Relaxed point defects in AlN (Pm-3n)

Each is one defect in a periodic cell, named by the atoms that it adds and removes. Nearby atoms may have rearranged, and its site needn't be the most stable one. Unless it was free, the lattice is the bulk crystal's, which may come from another functional.

One N vacancy (Al48N47, charge -3), relaxed in r2SCAN:
95
Lattice="10.6579 0 0 0 10.6579 0 0 0 10.6579" pbc="T T T"
Al 2.384 1.339 0.03
Al 8.076 1.354 -0.001
N 3.877 2.665 0.001
Al 2.695 6.675 -0.001
N 1.35 7.995 0.002
N 4.035 7.995 0
N 9.341 7.992 0
Al 2.694 9.313 0.001
Al 8.017 9.331 0
N 8.005 0.002 1.334
Al 0.282 2.633 1.322
Al 5.247 2.664 1.309
N 8.005 5.321 1.33
N 2.687 5.4 1.328
Al 0.028 7.987 1.329
Al 5.344 7.991 1.331
N 2.701 10.561 1.349
Al 1.333 0.034 2.629
Al 1.332 5.282 2.616
Al 3.987 5.337 2.642
Al 6.661 5.313 2.649
Al 6.662 0.01 2.652
Al 9.332 0.004 2.684
N 5.32 1.328 2.661
N 5.318 3.995 2.659
N 10.637 3.991 2.731
Al 9.337 5.305 2.673
N 0 6.653 2.659
N 5.349 6.659 2.666
N 0 9.319 2.659
N 5.355 9.319 2.671
Al 3.993 10.637 2.659
N 10.625 1.314 2.762
N 2.666 0.003 4.002
Al 5.307 2.663 3.989
Al 10.629 2.663 4.008
N 2.664 5.32 3.988
N 7.974 5.331 3.995
Al 0.006 7.986 3.986
Al 5.334 7.988 3.994
N 7.968 10.648 4.001
Al 2.638 1.334 5.334
Al 7.981 1.331 5.329
N 1.316 2.661 5.326
N 3.982 2.663 5.328
N 6.639 2.664 5.33
N 9.289 2.662 5.326
Al 2.636 3.99 5.324
Al 7.982 3.996 5.328
Al 2.658 6.648 5.322
Al 7.987 6.659 5.324
N 1.332 7.992 5.329
N 3.998 7.992 5.327
N 6.661 7.993 5.327
N 9.325 7.992 5.329
Al 2.659 9.335 5.334
Al 7.988 9.326 5.332
Al 10.629 2.661 6.645
N 2.665 0.004 6.668
Al 5.305 2.664 6.669
N 2.664 5.321 6.654
N 7.966 5.337 6.654
Al 0.006 7.998 6.673
Al 5.335 7.997 6.661
N 7.973 10.653 6.661
N 10.638 1.335 7.924
N 10.62 4.015 7.883
Al 1.334 0.046 8.039
Al 6.662 0.013 8.008
Al 9.337 0.022 7.984
N 5.319 1.332 8
N 5.316 3.999 7.996
Al 1.332 5.29 8.031
Al 3.992 5.35 7.995
Al 6.661 5.316 8.005
Al 9.332 5.324 7.97
N 0 6.667 8
N 5.356 6.666 7.984
N 0.001 9.333 8
N 5.349 9.325 7.989
Al 3.987 10.647 8.014
N 8.005 0.004 9.326
Al 0.288 2.706 9.328
Al 5.244 2.666 9.348
N 8.007 5.325 9.321
N 2.704 5.435 9.305
Al 0.029 7.997 9.33
Al 5.342 7.993 9.324
N 2.688 10.586 9.328
Al 2.376 3.994 10.615
N 6.661 2.664 10.657
N 9.445 2.662 10.656
Al 8.079 3.973 10.655
Al 8.018 6.651 10.656
N 6.685 7.991 10.656

One N vacancy (Al48N47, charge -2, atomic moments summing to 0.3 μB), loosely relaxed in r2SCAN:
95
Lattice="10.6579 0 0 0 10.6579 0 0 0 10.6579" pbc="T T T"
Al 8.069 1.352 0.002
N 3.871 2.665 0
N 6.662 2.663 -0.001
N 1.342 7.994 0.001
N 4.028 7.994 0
N 9.338 7.992 0
Al 2.686 9.311 0.005
Al 8.012 9.331 0.004
Al 2.427 1.327 0.109
N 8.009 0.004 1.338
Al 0.24 2.552 1.337
Al 5.256 2.66 1.311
N 2.662 5.346 1.297
N 8.002 5.318 1.322
Al 0.019 7.978 1.332
Al 5.343 7.994 1.331
N 2.704 10.542 1.372
Al 1.332 5.281 2.615
Al 3.984 5.319 2.622
Al 6.661 5.311 2.647
Al 1.333 0.009 2.655
Al 6.662 0.007 2.655
N 5.317 1.324 2.659
N 0.003 3.962 2.678
N 5.321 3.988 2.655
Al 9.339 5.287 2.655
N 0.001 6.635 2.662
N 5.336 6.652 2.657
N 5.358 9.314 2.676
N 10.656 9.305 2.662
Al 3.999 10.626 2.679
Al 9.325 10.642 2.695
N 10.62 1.291 2.782
N 2.667 0 4.016
Al 5.311 2.658 3.99
Al 10.637 2.66 4.01
N 2.664 5.326 3.97
N 7.987 5.323 3.988
Al 0.004 7.975 3.988
Al 5.333 7.982 3.994
N 7.964 10.645 4.006
Al 2.646 1.331 5.343
Al 7.981 1.331 5.327
N 1.324 2.662 5.327
N 3.985 2.663 5.328
N 6.642 2.664 5.329
N 9.296 2.663 5.327
Al 2.645 3.996 5.313
Al 7.982 3.996 5.33
Al 2.661 6.652 5.311
Al 7.989 6.659 5.318
N 1.332 7.992 5.328
N 3.997 7.992 5.328
N 6.662 7.993 5.327
N 9.327 7.992 5.328
Al 2.661 9.333 5.346
Al 7.99 9.326 5.338
Al 10.637 2.666 6.645
N 2.667 5.326 6.639
N 7.964 5.341 6.65
N 2.664 0 6.686
N 7.987 0.004 6.668
Al 5.31 2.669 6.668
Al 0.005 8.009 6.669
Al 5.334 8.002 6.661
N 10.618 4.037 7.868
Al 1.332 0.047 8.04
Al 3.984 0.007 8.034
Al 6.661 0.015 8.009
Al 9.338 0.04 8.002
N 5.321 1.339 8.002
N 0.003 1.365 7.979
N 5.314 4.003 7.998
Al 1.333 5.317 8.003
Al 6.662 5.319 8.002
Al 9.326 5.344 7.959
Al 3.999 5.36 7.976
N 5.36 6.67 7.979
N 10.657 6.681 7.995
N 5.335 9.332 7.998
N 0.001 9.35 7.995
N 8.001 0.008 9.333
Al 5.255 2.668 9.345
Al 0.245 2.782 9.317
N 8.011 5.321 9.317
N 2.707 5.45 9.282
Al 0.02 8.007 9.326
Al 5.341 7.99 9.324
N 2.662 10.639 9.359
Al 2.423 4.004 10.539
N 9.454 2.663 10.655
Al 8.07 3.974 10.653
Al 2.687 6.676 10.651
Al 8.013 6.653 10.65
N 6.681 7.992 10.656

One N vacancy (Al48N47, charge +2, atomic moments summing to 0.3 μB), loosely relaxed in r2SCAN:
95
Lattice="10.6579 0 0 0 10.6579 0 0 0 10.6579" pbc="T T T"
N 3.947 2.664 -0.001
Al 2.855 4.138 -0.001
Al 2.651 6.696 -0.001
N 1.317 7.993 -0.001
N 3.995 7.992 -0.001
Al 2.651 9.29 -0.001
N 7.997 0.001 1.334
N 2.671 5.35 1.341
N 7.997 5.326 1.334
Al 5.331 7.992 1.334
Al 10.645 7.993 1.332
N 2.672 10.635 1.341
Al 5.354 2.664 1.368
Al 10.469 2.664 1.473
N 5.327 1.328 2.661
N 10.651 1.322 2.685
N 5.327 3.999 2.661
N 10.651 4.006 2.684
Al 1.332 5.346 2.682
Al 4.009 5.342 2.696
Al 6.662 5.336 2.671
Al 9.315 5.362 2.678
N 0.003 6.663 2.663
N 5.332 6.662 2.666
N 0.003 9.322 2.662
N 5.332 9.323 2.666
Al 1.332 10.639 2.681
Al 4.009 10.643 2.696
Al 6.662 10.649 2.672
Al 9.315 10.623 2.678
N 2.662 0 3.998
Al 0.014 2.664 4.031
Al 5.333 2.664 4.003
N 2.662 5.327 3.998
N 7.992 5.331 3.998
Al 0.001 7.993 4.002
Al 5.332 7.992 4.001
N 7.992 10.655 3.998
Al 2.677 1.33 5.328
Al 7.993 1.328 5.328
N 1.347 2.664 5.328
N 4.002 2.664 5.328
N 6.666 2.664 5.328
N 9.329 2.664 5.328
Al 2.677 3.997 5.328
Al 7.992 3.999 5.328
Al 2.665 6.667 5.328
Al 7.991 6.666 5.328
N 1.333 7.992 5.328
N 3.997 7.993 5.328
N 6.661 7.993 5.328
N 9.326 7.993 5.328
Al 2.665 9.318 5.328
Al 7.991 9.32 5.328
Al 0.014 2.664 6.626
N 2.662 0 6.658
Al 5.333 2.664 6.653
N 2.662 5.327 6.658
N 7.992 5.331 6.658
Al 0.001 7.993 6.653
Al 5.332 7.992 6.655
N 7.992 10.655 6.658
N 5.327 1.328 7.995
N 10.652 1.322 7.971
N 5.326 3.999 7.995
N 10.652 4.006 7.971
Al 1.333 5.347 7.974
Al 4.008 5.343 7.959
Al 6.662 5.336 7.984
Al 9.315 5.362 7.978
N 0.004 6.663 7.993
N 5.332 6.662 7.99
N 0.004 9.322 7.993
N 5.331 9.323 7.99
Al 1.333 10.638 7.975
Al 4.008 10.643 7.959
Al 6.662 10.649 7.984
Al 9.316 10.623 7.978
Al 10.47 2.664 9.182
N 7.997 0.001 9.322
Al 5.353 2.664 9.288
N 7.997 5.326 9.321
N 2.672 5.35 9.316
Al 5.331 7.993 9.321
Al 10.646 7.992 9.324
N 2.672 10.635 9.315
Al 2.855 1.189 10.657
Al 7.971 1.294 10.657
N 6.662 2.663 10.657
N 9.378 2.664 10.656
Al 7.971 4.033 10.656
Al 7.989 6.668 10.657
N 6.656 7.992 10.657
N 9.32 7.992 10.656
Al 7.989 9.317 10.657

One interstitial N atom (Al48N49, charge +1), loosely relaxed in r2SCAN:
97
Lattice="10.6579 0 0 0 10.6579 0 0 0 10.6579" pbc="T T T"
Al 2.876 1.159 0.003
Al 7.924 1.311 -0.001
N 1.198 2.013 0.006
Al 7.922 4.02 -0.001
Al 7.999 6.666 -0.001
N 1.329 7.99 0
N 4.026 7.989 -0.001
N 6.671 7.994 -0.001
N 9.332 7.994 0
Al 2.682 9.273 0.001
Al 7.999 9.322 -0.001
N 7.986 5.333 1.334
N 2.718 5.395 1.345
Al 0 7.992 1.333
Al 5.35 7.992 1.339
N 2.723 10.582 1.349
N 7.988 10.656 1.334
Al 5.32 2.664 1.353
Al 10.435 2.661 1.377
N 5.327 1.328 2.667
N 10.649 1.334 2.661
N 5.326 4 2.666
N 10.647 3.992 2.659
Al 1.342 5.334 2.655
Al 6.667 5.331 2.674
Al 9.322 5.346 2.664
Al 4.016 5.354 2.699
N 0.008 6.658 2.661
N 5.348 6.664 2.677
N 0.009 9.327 2.661
N 5.351 9.32 2.678
Al 1.344 10.649 2.657
Al 4.019 10.63 2.702
Al 9.323 10.638 2.665
Al 6.668 10.655 2.674
N 2.662 0.003 4
Al 0.011 2.664 4.009
Al 5.33 2.664 4.001
N 2.66 5.325 3.997
N 8.002 5.33 3.998
Al 0.008 7.992 3.998
Al 5.347 7.992 4.004
N 8.003 10.656 3.998
Al 2.671 1.331 5.33
Al 7.998 1.331 5.328
N 1.34 2.664 5.328
N 3.999 2.664 5.328
N 6.666 2.664 5.327
N 9.332 2.664 5.328
Al 2.671 3.996 5.327
Al 7.998 3.997 5.328
Al 2.667 6.664 5.327
Al 8.003 6.664 5.328
N 1.338 7.993 5.329
N 4.006 7.993 5.329
N 6.675 7.993 5.328
N 9.337 7.993 5.329
Al 2.667 9.322 5.33
Al 8.003 9.323 5.329
Al 0.011 2.664 6.647
N 2.661 0.003 6.661
N 8.003 -0.001 6.659
Al 5.331 2.664 6.654
N 2.66 5.325 6.657
N 8.002 5.33 6.658
Al 0.008 7.994 6.66
Al 5.348 7.993 6.652
N 5.328 1.328 7.989
N 10.648 1.337 7.998
N 5.327 4 7.989
N 10.646 3.995 7.993
Al 1.342 5.336 7.999
Al 6.667 5.332 7.982
Al 9.322 5.349 7.991
Al 4.017 5.354 7.954
N 0.008 6.66 7.996
N 5.348 6.665 7.979
N 0.009 9.328 7.997
N 5.351 9.32 7.979
Al 4.019 10.631 7.957
Al 9.324 10.64 7.993
Al 1.344 10.651 8.003
Al 6.669 10.655 7.983
Al 5.32 2.664 9.301
Al 10.433 2.669 9.276
N 7.987 5.333 9.322
N 2.721 5.398 9.306
Al 0 7.993 9.325
Al 5.349 7.992 9.318
N 2.723 10.585 9.311
N 7.989 10.656 9.323
N 1.199 3.317 10.648
N 3.95 2.662 10.657
N 6.608 2.665 10.657
N 9.22 2.666 10.656
Al 2.871 4.163 10.653
Al 2.681 6.706 10.656

One interstitial N atom (Al48N49, charge -3), loosely relaxed in r2SCAN:
97
Lattice="10.6579 0 0 0 10.6579 0 0 0 10.6579" pbc="T T T"
N 1.388 2.677 0.032
Al 7.955 4.024 0.019
Al 7.969 6.675 0.001
N 1.329 7.971 0.013
N 6.638 7.983 0.014
N 9.307 7.964 0.008
Al 7.994 9.35 0.017
N 9.354 2.933 0.085
Al 5.393 2.632 1.302
Al 0.018 2.662 1.309
N 2.684 5.331 1.331
N 7.95 5.381 1.349
Al 5.32 8.001 1.332
Al 10.639 8.023 1.323
N 2.685 10.642 1.328
N 7.974 10.626 1.387
Al 1.324 0.016 2.631
Al 9.337 0.011 2.643
Al 9.323 5.326 2.637
Al 3.999 0.001 2.661
N 0.01 1.348 2.693
N 5.333 1.327 2.678
N 0.016 4.017 2.676
N 5.342 3.991 2.659
Al 1.334 5.335 2.654
Al 4.003 5.319 2.659
Al 6.657 5.343 2.672
N 5.316 6.664 2.676
N 10.656 6.67 2.657
N 0.013 9.327 2.682
N 5.324 9.322 2.683
Al 6.679 10.656 2.686
N 2.658 0 3.984
N 8.014 0.003 4.03
Al 0.002 2.685 3.983
Al 5.342 2.657 3.993
N 2.678 5.339 3.991
N 7.992 5.337 3.999
Al 5.335 7.995 4.003
Al 10.654 7.994 3.997
Al 2.639 1.334 5.327
N 1.351 2.705 5.276
N 4.001 2.664 5.317
N 6.668 2.664 5.333
N 9.329 2.707 5.297
Al 2.673 3.999 5.312
Al 7.996 3.999 5.324
Al 2.659 6.652 5.335
Al 7.998 6.66 5.34
N 1.331 7.971 5.324
N 3.991 7.978 5.316
N 6.665 7.994 5.34
N 9.329 7.975 5.332
Al 2.654 9.322 5.319
Al 8.04 1.325 5.385
Al 8.023 9.35 5.391
Al 0.019 2.701 6.633
N 2.674 10.641 6.636
N 8.022 0.01 6.712
Al 5.326 2.66 6.655
N 2.662 5.314 6.664
N 7.991 5.321 6.666
Al 5.312 7.982 6.656
Al 10.657 7.97 6.679
N 0.085 1.303 7.725
N 5.298 1.327 7.947
N 5.275 9.305 7.95
N 10.645 3.942 8.02
N 5.337 3.988 7.99
Al 1.304 5.263 8.022
Al 3.996 5.313 7.997
Al 6.658 5.33 7.995
Al 9.33 5.268 8.038
N 10.651 6.625 8.012
N 5.319 6.655 7.99
N 0.031 9.269 7.977
Al 1.309 10.637 7.991
Al 6.633 10.635 7.951
Al 3.983 10.654 7.967
Al 9.422 0.03 8.397
Al 5.388 2.615 9.328
N 2.681 5.321 9.327
N 7.949 5.358 9.329
Al 5.329 8.017 9.321
Al 10.646 8.01 9.336
N 2.694 10.646 9.306
Al 10.626 2.257 9.425
N 7.721 10.572 9.35
N 10.128 0.524 10.134
Al 8.389 1.236 10.625
Al 2.647 1.318 10.645
N 4.032 2.643 10.649
N 6.718 2.629 10.643
Al 2.632 9.331 10.638
Al 2.686 3.976 10.656
Al 2.661 6.656 10.652
N 3.985 7.997 10.654

One interstitial N atom (Al48N49, charge +2, atomic moments summing to 0.7 μB), relaxed in r2SCAN:
97
Lattice="10.6579 0 0 0 10.6579 0 0 0 10.6579" pbc="T T T"
Al 2.958 1.129 0.001
Al 7.911 1.299 -0.001
N 1.228 2.051 0.006
N 3.961 2.664 -0.001
N 6.619 2.664 -0.001
N 9.251 2.664 -0.001
Al 7.911 4.029 -0.001
Al 7.997 6.67 -0.001
N 1.325 7.993 -0.001
N 4.019 7.992 -0.001
N 6.666 7.993 -0.001
N 9.333 7.993 -0.001
Al 2.671 9.27 0
Al 7.997 9.316 -0.001
N 7.99 0 1.334
N 7.989 5.328 1.334
N 2.716 5.39 1.348
Al 5.345 7.993 1.34
Al 10.656 7.993 1.332
N 2.718 10.592 1.35
Al 5.337 2.664 1.364
Al 10.316 2.663 1.48
N 5.328 1.329 2.667
N 10.639 1.327 2.675
N 5.327 3.999 2.667
N 10.637 4 2.674
Al 1.342 5.343 2.665
Al 6.665 5.334 2.677
Al 4.021 5.355 2.711
Al 9.315 5.369 2.673
N 0.012 6.66 2.66
N 5.346 6.666 2.677
N 0.012 9.325 2.66
N 5.348 9.32 2.677
Al 1.343 10.642 2.665
Al 4.022 10.63 2.713
Al 9.316 10.617 2.674
Al 6.666 10.652 2.677
N 2.659 0.004 3.998
Al 0.022 2.664 4.031
Al 5.337 2.664 4.006
N 2.658 5.324 3.997
N 7.999 5.333 3.998
Al 0.01 7.993 4.002
Al 5.344 7.993 4.006
N 8 10.653 3.999
Al 2.682 1.33 5.328
Al 8 1.328 5.328
N 1.354 2.664 5.328
N 4.004 2.664 5.328
N 6.675 2.664 5.328
N 9.334 2.664 5.328
Al 2.682 3.998 5.328
Al 7.999 4.001 5.328
Al 2.665 6.666 5.328
Al 8 6.667 5.328
N 1.338 7.993 5.328
N 4.001 7.993 5.328
N 6.672 7.993 5.328
N 9.336 7.993 5.328
Al 2.665 9.32 5.329
Al 8 9.319 5.328
Al 0.022 2.664 6.625
Al 5.337 2.664 6.65
Al 5.344 7.993 6.65
N 2.659 0.004 6.659
N 2.659 5.324 6.658
N 8 5.332 6.658
Al 0.01 7.993 6.655
N 8 10.654 6.658
Al 4.022 5.356 7.944
Al 4.022 10.631 7.944
N 5.328 1.329 7.99
N 10.639 1.328 7.983
N 5.328 3.999 7.989
N 10.639 4.001 7.981
Al 1.343 5.344 7.99
Al 6.666 5.334 7.979
Al 9.316 5.37 7.983
N 0.012 6.661 7.996
N 5.348 6.666 7.979
N 0.012 9.326 7.996
N 5.347 9.32 7.979
Al 1.343 10.643 7.992
Al 9.316 10.618 7.983
Al 6.666 10.652 7.979
Al 10.316 2.666 9.177
N 7.99 0 9.323
Al 5.337 2.664 9.292
N 7.99 5.328 9.323
N 2.718 5.391 9.307
Al 5.345 7.993 9.316
Al 10.656 7.993 9.324
N 2.718 10.594 9.308
N 1.228 3.266 10.654
Al 2.955 4.196 10.656
Al 2.671 6.714 10.657

One interstitial N atom (Al48N49, charge -2, atomic moments summing to 0.7 μB), loosely relaxed in r2SCAN:
97
Lattice="10.6579 0 0 0 10.6579 0 0 0 10.6579" pbc="T T T"
N 4.045 2.652 0
N 9.358 2.872 0.017
Al 7.957 3.995 0.001
Al 7.98 6.646 0.008
Al 2.667 6.665 0.002
N 6.632 7.941 0.011
N 1.327 7.979 0.029
N 9.306 7.966 0.032
Al 7.948 9.303 0.028
Al 0.025 2.601 1.266
Al 5.389 2.623 1.32
N 2.695 5.336 1.331
N 7.969 5.333 1.342
Al 5.313 7.987 1.333
N 2.67 10.657 1.325
Al 10.644 7.998 1.352
N 7.953 10.597 1.381
Al 1.317 0.006 2.641
N 0.023 3.992 2.625
Al 1.34 5.32 2.648
Al 9.334 5.306 2.642
Al 9.323 10.656 2.646
N 5.328 1.318 2.686
N 10.656 1.333 2.684
N 5.347 3.985 2.66
Al 4.01 5.319 2.664
Al 6.666 5.332 2.671
N 0.002 6.655 2.687
N 5.33 6.657 2.676
N 0.003 9.317 2.69
N 5.311 9.314 2.676
Al 6.662 10.641 2.694
Al 3.989 10.654 2.658
N 8.002 0.007 4.03
Al 0.004 2.684 3.958
Al 5.344 2.655 3.999
N 2.677 5.336 3.992
N 8 5.349 3.997
Al 5.335 7.991 4.002
Al 10.654 7.992 4.022
N 2.654 10.648 3.984
Al 2.649 1.331 5.314
N 1.353 2.696 5.261
N 4.004 2.66 5.324
N 6.672 2.672 5.337
N 9.332 2.712 5.284
Al 2.677 3.996 5.311
Al 7.998 4.01 5.319
Al 2.656 6.651 5.339
Al 8.003 6.672 5.343
N 3.992 7.973 5.315
N 6.667 8.006 5.34
Al 2.662 9.318 5.319
Al 8.035 1.34 5.369
N 1.328 7.984 5.359
N 9.329 7.999 5.36
Al 8.017 9.36 5.392
Al 0.024 2.705 6.602
N 2.678 10.644 6.635
N 8.034 0.034 6.718
Al 5.332 2.656 6.66
N 2.666 5.31 6.665
N 8 5.327 6.666
Al 5.314 7.981 6.654
Al 10.649 8.003 6.71
N 0.076 1.317 7.739
N 5.307 1.319 7.96
N 0.004 3.95 8.007
N 5.343 3.98 8.001
Al 1.322 5.282 8.018
Al 4.004 5.311 7.996
Al 6.663 5.325 7.992
Al 9.336 5.279 8.027
N -0.001 6.639 8.022
N 5.326 6.65 7.983
N 5.276 9.303 7.959
Al 1.322 10.646 7.961
Al 6.63 10.625 7.958
Al 3.982 10.653 7.975
N 0.002 9.309 8.058
Al 9.37 0.075 8.289
Al 0.018 2.395 9.342
Al 5.384 2.612 9.331
N 2.688 5.338 9.327
N 7.963 5.336 9.326
Al 5.323 7.998 9.318
N 7.771 10.538 9.341
N 2.669 10.656 9.305
Al 10.643 7.984 9.363
N 10.114 0.709 10.247
Al 8.253 1.223 10.634
Al 2.659 1.336 10.642
N 1.403 2.704 10.649
Al 2.638 9.337 10.643
N 6.725 2.584 10.653
Al 2.705 3.994 10.654
N 3.985 8.008 10.651

N in place of one Al atom (Al47N49, charge -2), loosely relaxed in r2SCAN:
96
Lattice="10.6579 0 0 0 10.6579 0 0 0 10.6579" pbc="T T T"
Al 2.685 1.292 0.042
Al 7.997 1.339 0.006
N 1.332 2.664 0.016
Al 2.669 3.975 0.005
Al 8.005 9.331 0
Al 0.079 7.906 1.172
N 2.927 10.613 1.215
Al 5.328 2.639 1.328
Al 10.607 2.721 1.334
N 2.722 5.345 1.32
N 8.042 5.341 1.325
Al 5.353 8.001 1.322
N 7.896 10.653 1.31
N 10.521 9.545 2.017
Al 9.239 0.177 2.655
N 5.331 1.339 2.655
N 10.192 1.623 2.656
N 5.365 3.993 2.656
N 0.096 4.129 2.655
Al 4.052 5.332 2.657
Al 6.7 5.322 2.658
Al 1.41 5.394 2.656
Al 9.385 5.376 2.657
N 5.378 6.656 2.657
N 0.073 6.784 2.656
N 5.352 9.291 2.657
Al 3.956 10.633 2.653
Al 6.605 10.649 2.655
N 10.515 9.545 3.299
Al 5.327 2.637 3.983
Al 10.609 2.721 3.978
N 2.722 5.349 3.994
N 8.043 5.342 3.99
Al 5.348 8.001 3.992
N 7.896 10.653 4
Al 0.081 7.907 4.141
N 2.937 10.615 4.098
Al 2.684 1.29 5.273
Al 7.999 1.339 5.303
N 1.334 2.663 5.299
N 4.005 2.681 5.328
N 6.664 2.674 5.319
Al 2.669 3.976 5.306
Al 8.002 3.992 5.326
Al 8.005 6.657 5.338
N 4.036 7.944 5.344
N 6.689 7.985 5.332
Al 2.727 9.333 5.323
Al 8.008 9.33 5.308
N 9.323 2.694 5.39
Al 2.721 6.638 5.361
N 1.388 7.938 5.429
N 9.346 7.958 5.379
N 8.006 0.001 6.649
Al 5.33 2.658 6.645
Al 0.028 2.653 6.65
N 2.684 5.293 6.66
N 7.996 5.322 6.655
Al 0.02 7.981 6.699
Al 5.352 7.983 6.655
N 2.63 10.654 6.68
Al 6.668 -0.001 7.983
Al 9.325 0.007 7.984
N 5.33 1.325 7.982
N 10.656 1.327 7.986
N 0.024 3.987 7.986
N 5.346 3.985 7.985
Al 1.351 5.305 7.984
Al 4.013 5.303 7.985
Al 6.67 5.315 7.982
Al 9.337 5.301 7.984
N 0.009 6.63 7.987
N 5.345 6.644 7.983
N 5.338 9.322 7.983
N 10.642 9.323 7.99
Al 1.327 10.656 7.99
Al 3.969 10.657 7.985
N 8.005 0.002 9.316
Al 0.025 2.652 9.323
Al 5.33 2.655 9.323
N 2.683 5.294 9.31
N 7.995 5.322 9.31
Al 0.02 7.98 9.278
Al 5.354 7.982 9.311
N 2.633 10.653 9.296
N 1.39 7.935 10.546
N 4.006 2.682 10.641
N 6.664 2.676 10.65
N 9.319 2.695 10.582
Al 8 3.996 10.643
Al 2.725 6.636 10.612
Al 8.004 6.652 10.631
N 4.042 7.94 10.628
N 6.69 7.983 10.636
N 9.341 7.956 10.595
Al 2.731 9.327 10.65

N in place of one Al atom (Al47N49, charge -4), loosely relaxed in r2SCAN:
96
Lattice="10.6579 0 0 0 10.6579 0 0 0 10.6579" pbc="T T T"
Al 2.768 1.303 0.025
Al 8.008 1.326 0.029
N 1.346 2.642 0.032
Al 2.656 3.978 0.009
N 6.638 7.992 0.031
Al 7.988 9.321 0.011
N 3.957 7.933 0.123
Al 2.403 9.374 0.383
N 3.504 0.065 1.059
Al 0.094 7.971 1.139
Al 5.331 2.608 1.346
N 2.694 5.319 1.318
N 7.997 5.337 1.329
N 8 10.64 1.323
Al 10.632 2.675 1.357
Al 5.308 8.038 1.398
N 0.925 9.466 1.611
Al 1.364 5.386 2.631
Al 9.369 5.37 2.647
N 0.036 6.707 2.58
Al 4.127 0.023 2.694
Al 9.365 0.053 2.668
N 5.51 1.372 2.731
N 10.256 1.552 2.675
N 5.328 4.001 2.665
N 0.064 4.082 2.678
Al 4.01 5.339 2.655
Al 6.668 5.327 2.671
N 5.344 6.658 2.728
N 10.569 9.392 2.743
Al 6.738 10.652 2.693
N 5.48 9.3 2.762
Al 0.043 8.044 3.916
Al 5.354 2.67 4.017
Al 10.613 2.689 3.985
N 8.017 5.329 3.996
N 2.678 5.351 3.99
N 8.024 10.648 4.034
N 3.055 0.022 4.111
Al 5.359 8.002 4.062
N 9.326 7.985 5.245
Al 2.703 1.313 5.305
Al 7.998 1.335 5.325
N 1.327 2.669 5.331
N 4.004 2.726 5.346
Al 2.649 4.004 5.312
Al 7.989 3.999 5.344
Al 2.673 6.675 5.324
Al 8.006 6.666 5.327
N 1.356 7.999 5.289
Al 7.99 9.325 5.325
Al 2.715 9.368 5.29
N 6.665 2.675 5.37
N 9.315 2.699 5.393
N 4.017 7.96 5.387
N 6.67 7.977 5.43
Al 10.647 7.993 6.563
N 2.567 -0.001 6.704
N 7.9 0.001 6.673
Al 0.006 2.655 6.672
Al 5.308 2.65 6.675
N 2.668 5.337 6.65
N 7.969 5.336 6.661
Al 5.306 7.993 6.733
N 10.624 6.624 7.843
N 10.54 9.306 7.896
N 5.234 1.324 8.022
N 10.571 1.327 7.995
N 0.019 3.984 8.018
N 5.359 3.994 7.983
Al 1.335 5.33 7.982
Al 3.997 5.298 7.992
Al 6.653 5.345 8.005
Al 9.323 5.299 7.967
Al 1.229 10.63 8.005
Al 6.57 10.653 8.026
Al 9.244 10.655 7.981
N 5.308 6.658 8.059
N 5.24 9.321 8.065
Al 3.846 10.63 8.105
Al 10.616 7.944 9.194
N 7.938 0.004 9.326
Al 0.025 2.635 9.349
Al 5.325 2.675 9.34
N 2.675 5.242 9.291
N 7.994 5.324 9.316
Al 5.231 8.003 9.426
N 2.442 10.634 9.373
N 1.327 7.749 10.336
N 9.321 2.694 10.615
N 4.028 2.762 10.643
Al 2.691 6.619 10.593
Al 7.976 6.672 10.646
N 9.302 7.974 10.551
N 6.671 2.659 10.657
Al 7.993 3.994 10.654

N in place of one Al atom (Al47N49, charge -6), loosely relaxed in r2SCAN:
96
Lattice="10.6579 0 0 0 10.6579 0 0 0 10.6579" pbc="T T T"
N 6.616 2.625 0.006
Al 2.618 4.064 0.017
Al 2.634 6.713 0.008
N 4.002 7.95 0.014
Al 7.984 9.294 0.013
Al 2.691 9.386 0.044
N 3.978 2.825 0.079
N 1.297 8.003 0.067
Al 2.56 1.775 1.076
N 3.068 0.044 1.173
Al 10.494 2.682 1.214
N 7.975 5.303 1.328
N 2.671 5.424 1.302
Al 5.316 7.951 1.342
N 7.961 10.639 1.296
Al 5.295 2.658 1.383
Al 10.603 7.965 1.396
N 10.504 1.355 2.422
N 10.616 3.981 2.542
Al 9.374 0.015 2.638
Al 1.361 5.191 2.615
Al 4.063 10.628 2.644
N 5.437 1.312 2.671
N 2.56 2.762 2.66
N 5.391 3.979 2.708
Al 3.939 5.167 2.655
Al 6.654 5.313 2.688
Al 9.349 5.279 2.684
N 0.056 6.573 2.708
N 5.286 6.604 2.671
N 10.228 9.126 2.708
N 5.443 9.259 2.658
Al 6.707 10.637 2.67
Al 0.879 2.489 3.425
N 7.994 0.004 4.013
Al 5.224 2.611 3.994
N 7.988 5.31 4.014
N 2.645 5.353 4.006
Al 5.295 7.962 3.989
Al 10.604 7.956 3.999
N 3.094 10.543 4.114
Al 2.732 1.274 5.221
Al 2.632 3.924 5.226
Al 7.965 1.33 5.345
N 1.314 2.577 5.275
N 6.584 2.638 5.321
Al 2.627 6.625 5.332
Al 7.969 6.631 5.338
N 6.644 7.961 5.318
Al 2.701 9.311 5.327
Al 7.989 9.307 5.294
N 3.986 2.676 5.412
Al 7.962 3.94 5.361
N 3.991 7.891 5.369
N 9.293 7.93 5.392
N 1.311 7.974 5.362
N 9.175 2.643 5.599
N 2.574 0.03 6.625
Al 10.649 2.594 6.572
N 2.635 5.259 6.643
Al 5.301 2.624 6.688
N 7.939 5.328 6.678
Al 5.323 7.945 6.656
Al 10.629 7.959 6.677
N 7.918 10.603 6.662
N 0.012 3.966 7.937
N 5.256 1.288 8.037
N 10.641 1.278 7.972
N 5.304 3.964 8.029
Al 1.317 5.294 7.977
Al 3.958 5.293 7.984
Al 6.629 5.292 8.007
Al 9.317 5.274 7.976
N 5.305 6.621 8
N 10.649 6.627 8.018
N 5.325 9.274 7.965
N 10.535 9.277 7.982
Al 1.286 10.562 7.968
Al 3.892 10.565 7.985
Al 6.601 10.626 7.991
Al 9.272 10.648 7.969
N 2.574 10.186 9.136
Al 0.034 2.627 9.261
N 7.971 5.298 9.318
N 2.631 5.382 9.305
Al 5.281 7.976 9.331
N 7.943 10.62 9.31
Al 5.215 2.626 9.387
Al 0.013 7.993 9.356
N 9.245 2.649 10.479
Al 7.948 1.298 10.64
N 1.265 2.775 10.63
Al 7.936 3.959 10.636
N 6.647 7.949 10.638
N 9.3 7.937 10.627
Al 7.983 6.63 10.65
